Relaxed structures: I4/mcm SrS2(112) on P63/mmc InGaO3(0001)

2 cells of SrS2(112) on 10 of InGaO3(0001), with [11-1] along [01-10]; the film is strained by −0.1% and −3.8% in the plane and +1.0% along its normal. The learned potential PET-MAD placed the film on the substrate, for up to three pairs of terminations. DFT then relaxed up to 6 Å on each side of the interface, with the rest of the substrate held and the rest of the film rigid, and the same atoms of each slab alone.

The interface (30 Ga, 30 In, 90 O, 56 S and 28 Sr atoms), relaxed in r2SCAN+rVV10:
234
Lattice="-4.9823 -2.8765 0 8.3038 -14.3826 0 0 0 53.76" pbc="T T F"
O 4.586 -14.615 7.325
O 2.925 -11.739 7.325
O 1.264 -8.862 7.325
O -0.396 -5.986 7.325
O -2.057 -3.109 7.325
Ga 3.694 -13.212 8.026
Ga 2.033 -10.335 8.026
Ga 0.373 -7.459 8.026
Ga -1.288 -4.582 8.026
Ga -2.949 -1.706 8.026
O 3.365 -13.398 9.807
O 1.704 -10.522 9.807
O 0.043 -7.645 9.807
O -1.617 -4.769 9.807
O -3.278 -1.892 9.807
O 6.601 -13.447 9.89
O 4.94 -10.571 9.89
O 3.28 -7.694 9.89
O 1.619 -4.818 9.89
O -0.042 -1.941 9.89
In 6.601 -11.53 10.845
In 4.94 -8.653 10.845
In 3.279 -5.777 10.845
In 1.618 -2.9 10.845
In -0.042 -0.024 10.845
In 5.013 -14.364 11.002
In 3.352 -11.488 11.002
In 1.691 -8.611 11.002
In 0.03 -5.734 11.002
In -1.63 -2.858 11.002
O 3.332 -15.334 11.932
O 1.671 -12.458 11.932
O 0.01 -9.581 11.932
O -1.651 -6.705 11.932
O -3.311 -3.828 11.932
O 6.632 -15.346 12.009
O 4.971 -12.469 12.009
O 3.31 -9.593 12.009
O 1.65 -6.716 12.009
O -0.011 -3.84 12.009
Ga 3.322 -15.341 13.926
O 4.982 -14.383 13.926
Ga 1.661 -12.465 13.926
Ga 4.982 -12.465 13.926
O 3.322 -11.506 13.926
O 6.643 -11.506 13.926
Ga 0 -9.588 13.926
Ga 3.322 -9.588 13.926
O 1.661 -8.63 13.926
O 4.982 -8.63 13.926
Ga -1.661 -6.712 13.926
Ga 1.661 -6.712 13.926
O 0 -5.753 13.926
O 3.321 -5.753 13.926
Ga -3.321 -3.835 13.926
Ga 0 -3.835 13.926
O -1.661 -2.876 13.926
O 1.661 -2.876 13.926
Ga -1.661 -0.959 13.926
O 0 0 13.926
O 3.322 -15.341 15.881
O 1.661 -12.465 15.881
O 4.982 -12.465 15.881
O 0 -9.588 15.881
O 3.322 -9.588 15.881
O -1.661 -6.712 15.881
O 1.661 -6.712 15.881
O -3.321 -3.835 15.881
O 0 -3.835 15.881
O -1.661 -0.959 15.881
In 4.982 -14.383 16.933
In 3.322 -11.506 16.933
In 6.643 -11.506 16.933
In 1.661 -8.63 16.933
In 4.982 -8.63 16.933
In 0 -5.753 16.933
In 3.321 -5.753 16.933
In -1.661 -2.876 16.933
In 1.661 -2.876 16.933
In 0 0 16.933
O 3.322 -13.424 17.984
O 6.643 -13.424 17.984
O 1.661 -10.547 17.984
O 4.982 -10.547 17.984
O 0 -7.671 17.984
O 3.322 -7.671 17.984
O -1.661 -4.794 17.984
O 1.661 -4.794 17.984
O -3.321 -1.918 17.984
O 0 -1.918 17.984
O 4.982 -14.383 19.94
Ga 3.322 -13.424 19.94
Ga 6.643 -13.424 19.94
O 3.322 -11.506 19.94
O 6.643 -11.506 19.94
Ga 1.661 -10.547 19.94
Ga 4.982 -10.547 19.94
O 1.661 -8.63 19.94
O 4.982 -8.63 19.94
Ga 0 -7.671 19.94
Ga 3.322 -7.671 19.94
O 0 -5.753 19.94
O 3.321 -5.753 19.94
Ga -1.661 -4.794 19.94
Ga 1.661 -4.794 19.94
O -1.661 -2.876 19.94
O 1.661 -2.876 19.94
Ga -3.321 -1.918 19.94
Ga 0 -1.918 19.94
O 0 0 19.94
O 6.627 -13.432 21.803
O 3.335 -13.376 21.912
O 1.641 -10.601 21.933
O 4.978 -10.567 21.883
O -0.05 -7.693 21.929
O 3.352 -7.668 21.873
O -1.707 -4.797 21.941
O 1.684 -4.758 21.882
O -3.27 -1.92 21.905
O -0.01 -1.913 21.886
In 8.297 -14.383 22.757
In 6.634 -11.51 22.765
In 4.946 -14.401 22.914
In 4.954 -8.656 22.938
In 1.691 -8.619 22.984
In 3.283 -5.778 22.951
In 0.03 -5.731 22.993
In -1.619 -2.852 23.045
In 1.633 -2.885 22.972
In 3.355 -11.493 23.065
O 1.654 -6.717 23.943
O 3.171 -15.424 23.96
O 6.631 -15.079 24.022
O 5.192 -12.598 24.015
O 3.342 -9.609 23.964
O -0.003 -3.805 23.982
O 1.71 -12.569 24.1
O 0.02 -9.633 24.075
O -1.681 -6.689 24.13
O -3.368 -3.719 24.056
Ga 6.866 -13.304 25.144
Ga 1.386 -12.916 25.882
Ga -0.224 -9.854 25.881
Ga -1.965 -6.788 25.936
Ga -3.724 -3.683 25.865
O 7.9 -14.435 26.313
O 6.338 -11.854 26.325
O 4.976 -8.792 26.295
O 3.334 -5.829 26.278
O -3.333 -5.513 26.334
S -2.6 -2.132 27.291
S 1.411 -9.104 27.474
S 2.524 -12.286 27.888
S -0.743 -6.585 27.923
Sr 6.739 -13.367 28.216
Sr 4.294 -9.911 28.275
Sr 2.227 -6.271 28.314
Sr 0.253 -2.546 28.325
S 3.718 -13.913 28.411
S -1.477 -4.868 28.777
S 0.192 -9.816 29.048
S -3.712 -2.609 29.025
S 5.928 -11.338 30.462
S 1.739 -4.129 30.504
Sr 3.814 -14.938 31.192
S 6.824 -14.382 31.212
Sr 1.638 -11.404 31.2
S 3.603 -9.081 31.18
Sr -0.441 -7.751 31.202
S 2.571 -7.248 31.193
Sr -2.502 -4.197 31.323
S -0.495 -1.853 31.262
S 4.546 -12.07 31.882
S 0.426 -4.945 31.94
S 1.039 -9.339 33.411
S -3.113 -2.148 33.411
S 2.963 -14.227 34.101
Sr 5.959 -13.681 34.098
S 1.896 -12.428 34.101
Sr 3.881 -10.106 34.101
S -1.189 -7.036 34.101
Sr 1.807 -6.489 34.098
S -2.256 -5.237 34.101
Sr -0.27 -2.914 34.101
S -0.334 -10.133 34.794
S -4.486 -2.942 34.794
S 5.302 -11.672 36.299
S 1.15 -4.48 36.299
Sr 3.163 -15.315 36.989
S 6.159 -14.761 36.989
Sr 1.088 -11.699 36.985
S 3.074 -9.369 36.989
Sr -0.989 -8.124 36.989
S 2.007 -7.569 36.989
Sr -3.064 -4.507 36.985
S -1.077 -2.178 36.989
S 3.929 -12.466 37.682
S -0.223 -5.275 37.682
S 0.432 -9.69 39.187
S -3.72 -2.498 39.187
S 2.356 -14.578 39.876
Sr 5.352 -14.032 39.873
S 1.288 -12.779 39.876
Sr 3.274 -10.456 39.877
S -1.796 -7.387 39.876
Sr 1.2 -6.84 39.873
S -2.864 -5.587 39.876
Sr -0.878 -3.265 39.877
S 4.04 -7.608 40.57
S -0.111 -0.416 40.57
S 4.716 -12.007 42.044
S 0.564 -4.816 42.044
Sr 2.564 -15.651 42.769
S 5.559 -15.106 42.759
Sr 0.487 -12.051 42.773
S 2.456 -9.727 42.759
Sr -1.587 -8.46 42.769
S 1.407 -7.914 42.759
Sr -3.665 -4.86 42.773
S -1.696 -2.536 42.759
S 3.371 -12.792 43.465
S -0.781 -5.6 43.465
S -0.244 -10.072 45.019
S -4.396 -2.881 45.019
Sr 4.839 -14.374 45.563
S 6.777 -12.031 45.642
Sr 2.722 -10.729 45.564
Sr 0.687 -7.183 45.563
S 2.626 -4.839 45.642
Sr -1.429 -3.538 45.564
S 5.716 -10.213 45.651
S 1.564 -3.022 45.651
S 3.391 -7.99 46.431
S -0.761 -0.798 46.431

The strained slab of I4/mcm SrS2(112) alone (56 S and 28 Sr atoms), relaxed in r2SCAN+rVV10:
84
Lattice="-4.9823 -2.8765 0 8.3038 -14.3826 0 0 0 32" pbc="T T F"
S 1.697 -8.958 6.584
S -2.455 -1.766 6.585
S 3.493 -13.933 7.366
Sr 6.479 -13.414 7.434
S 2.436 -12.107 7.366
Sr 4.379 -9.782 7.434
S -0.66 -6.742 7.366
Sr 2.326 -6.223 7.433
S -1.715 -4.915 7.365
Sr 0.228 -2.591 7.434
S 0.31 -9.76 7.97
S -3.842 -2.569 7.97
S 5.846 -11.357 9.53
S 1.694 -4.166 9.53
Sr 3.749 -14.97 10.208
S 6.763 -14.414 10.237
Sr 1.669 -11.37 10.208
S 3.659 -9.038 10.239
Sr -0.403 -7.779 10.208
S 2.611 -7.223 10.237
Sr -2.483 -4.178 10.208
S -0.493 -1.847 10.239
S 4.501 -12.138 10.949
S 0.349 -4.946 10.949
S 1.023 -9.35 12.426
S -3.129 -2.158 12.426
S 2.947 -14.238 13.116
Sr 5.943 -13.691 13.113
S 1.88 -12.438 13.116
Sr 3.866 -10.116 13.116
S -1.205 -7.047 13.116
Sr 1.791 -6.5 13.113
S -2.272 -5.247 13.116
Sr -0.286 -2.925 13.116
S -0.35 -10.144 13.809
S -4.502 -2.953 13.809
S 5.286 -11.682 15.314
S 1.135 -4.491 15.314
Sr 3.147 -15.325 16.004
S 6.143 -14.771 16.003
Sr 1.072 -11.709 16
S 3.058 -9.38 16.003
Sr -1.005 -8.134 16.004
S 1.991 -7.58 16.003
Sr -3.079 -4.518 16
S -1.093 -2.188 16.003
S 3.913 -12.477 16.697
S -0.239 -5.285 16.697
S 0.416 -9.7 18.201
S -3.736 -2.509 18.201
S 2.34 -14.589 18.891
Sr 5.336 -14.042 18.888
S 1.272 -12.789 18.891
Sr 3.258 -10.467 18.891
S -1.812 -7.397 18.891
Sr 1.184 -6.851 18.888
S -2.88 -5.598 18.891
Sr -0.894 -3.276 18.891
S 4.024 -7.618 19.584
S -0.127 -0.427 19.584
S 4.7 -12.018 21.058
S 0.548 -4.827 21.058
Sr 2.549 -15.662 21.784
S 5.543 -15.116 21.773
Sr 0.471 -12.062 21.788
S 2.44 -9.738 21.773
Sr -1.603 -8.471 21.784
S 1.391 -7.925 21.773
Sr -3.681 -4.871 21.788
S -1.712 -2.547 21.773
S 3.355 -12.802 22.48
S -0.797 -5.611 22.48
S -0.26 -10.082 24.034
S -4.412 -2.891 24.034
Sr 4.823 -14.385 24.578
Sr 2.706 -10.74 24.579
Sr 0.671 -7.194 24.578
Sr -1.445 -3.549 24.579
S 6.762 -12.041 24.657
S 5.7 -10.224 24.666
S 2.61 -4.85 24.657
S 1.548 -3.033 24.666
S 3.375 -8 25.446
S -0.776 -0.809 25.446
